Relaxed structures from a DFT study of N on O's site in amorphous InGaZnO4 of low density (5.53 g/cm³)

They can include metastable forms and reference structures, such as a clean host or a free molecule. Learned potentials proposed many of the starting structures, and made any amorphous part.

A periodic cell (Ga24In24NO95Zn24, charge -1), relaxed in HSE06:
168
Lattice="13.1285 0 0 0 13.1285 0 0 0 13.1285" pbc="T T T"
O 1.729 11.836 0.046
O 7.718 0.121 0.124
Ga 11.552 0.28 0.092
O 2.835 2.306 0.121
Zn 6.225 3.554 0.118
Zn 0.092 10.72 0.341
Zn 1.515 0.729 0.387
O 1.398 7.527 0.397
O 11.275 11.558 0.448
In 5.66 9.924 0.491
O 3.586 9.669 0.742
Ga 6.063 0.385 0.773
O 0.476 4.1 0.751
O 6.136 8.007 0.824
In 9.962 6.583 0.883
Zn 9.978 10.061 0.904
O 5.235 11.883 1.031
O 12.9 1.022 1.107
O 2.894 5.23 1.057
O 5.887 5.199 1.132
Zn 9.452 2.858 1.194
O 8.08 10.584 1.231
O 10.63 4.527 1.253
O 10.719 8.454 1.389
Zn 12.557 8.111 1.615
Ga 2.282 8.693 1.551
In 3.246 11.609 1.582
Zn 3.936 1.898 1.911
Zn 1.325 6.052 1.91
O 0.698 9.698 1.917
Zn 12.962 2.665 1.954
O 2.658 0.415 2.087
Ga 4.363 5.081 2.172
O 5.765 1.175 2.395
O 8.734 6.436 2.5
In 6.735 6.978 2.553
O 12.884 6.612 2.81
O 4.049 3.48 2.978
O 2.461 7.552 2.971
O 9.578 2.679 3.083
In 7.725 10.759 3.262
Zn 10.821 4.196 3.369
O 4.833 6.396 3.365
O 3.094 10.638 3.399
O 12.639 3.535 3.525
O 7.158 8.826 3.558
Zn 1.627 0.228 3.768
Zn 1.063 10.36 3.864
O 5.889 11.587 3.869
Ga 6.008 0.329 3.99
Ga 3.658 7.483 4.326
O 11.023 8.045 4.389
O 7.772 0.437 4.458
O 1.825 1.983 4.473
In 9.333 6.858 4.452
Ga 12.723 7.357 4.476
O 9.301 11.015 4.522
Ga 8.848 1.959 4.552
Ga 4.413 10.692 4.646
O 7.218 6.385 4.651
N 0.722 12.029 4.679
O 0.71 8.742 4.92
O 4.643 1.01 4.999
In 3.654 2.992 4.958
Ga 0.578 3.224 4.955
O 10.349 5.148 4.982
O 4.661 8.883 5.021
Zn 10.278 9.561 5.257
Ga 6.937 4.815 5.447
O 7.889 3.204 5.532
O 1.999 4.306 5.494
In 6.692 8.518 5.563
Zn 9.062 12.527 5.664
O 9.972 1.111 5.778
O 5.207 4.329 5.753
O 13.036 6.213 5.936
O 3.121 6.841 6.02
O 8.746 8.223 6.074
O 4.318 11.51 6.299
O 12.551 3.216 6.385
Ga 1.633 5.802 6.426
Ga 1.012 12.33 6.462
Ga 4.138 0.311 6.637
Zn 0.297 9.436 6.597
O 6.937 10.44 6.598
In 11.419 5.013 6.768
O 11.435 9.917 6.761
O 2.366 0.294 7.145
In 11.462 1.622 7.101
O 3.895 2.452 7.123
O 7.652 5.189 7.148
O 12.555 12.984 7.24
Ga 8.248 3.453 7.409
Ga 5.155 3.749 7.504
O 6.23 7.726 7.479
O 1.324 10.79 7.547
O 9.277 11.918 7.643
O 10.032 3.41 7.723
In 4.339 7.043 7.741
Ga 5.674 11.352 7.673
Zn 11.264 11.678 7.677
O 10.505 6.705 7.815
In 8.268 7.022 7.843
Ga 8.285 10.317 7.849
O 5.423 0.067 7.966
Zn 2.27 2.009 7.957
O 6.651 2.89 8.147
O 1.601 5.761 8.306
In 11.112 8.687 8.433
O 0.107 8.554 8.452
O 4.555 5.132 8.558
Zn 2.92 10.259 8.624
O 3.007 8.246 8.749
O 8.99 8.91 8.798
O 11.973 4.869 8.959
O 1.003 2.583 9.08
Ga 1.398 7.443 9.078
O 4.731 10.612 9.117
O 11.429 1.371 9.192
O 7.177 11.055 9.152
Zn 5.884 1.546 9.29
Zn 0.34 10.483 9.333
O 11.565 10.666 9.371
Zn 8.431 12.598 9.393
Ga 10.649 6.035 9.651
In 10.754 3.177 9.817
In 0.74 4.468 9.83
O 8.741 6.184 9.755
Zn 6.035 9.52 10.059
O 4.383 2.537 10.294
O 8.769 2.826 10.302
O 1.926 10.877 10.253
O 7.014 0.446 10.389
In 0.018 1.291 10.42
O 11.04 7.705 10.415
Zn 5.606 12.137 10.539
In 4.343 4.653 10.57
O 0.812 6.954 10.771
O 6.744 7.997 10.822
In 8.809 8.052 10.999
O 9.413 12.485 11.082
O 12.615 3.24 11.199
O 10.468 4.843 11.177
O 2.268 4.57 11.338
In 8.344 4.654 11.344
In 11.116 11.128 11.334
O 1.834 0.814 11.361
Ga 2.352 12.139 11.424
O 6.238 4.732 11.515
O 4.162 6.551 11.475
O 4.09 12.819 11.491
O 12.338 12.893 11.589
Ga 3.818 1.541 11.744
Ga 12.505 7.824 11.668
In 8.542 1.383 11.794
O 6.264 10.671 11.767
O 12.615 9.626 11.942
O 9.459 9.82 11.953
Zn 2.407 6.784 12.089
In 6.065 6.691 12.372
In 8.105 11.417 12.365
O 8.468 6.541 12.512
In 11.906 4.506 12.728
O 11.904 6.613 12.913
O 10.309 1.582 13.031
O 5.32 1.818 12.962
O 8.098 3.199 12.978
Ga 2.108 3.961 13.083
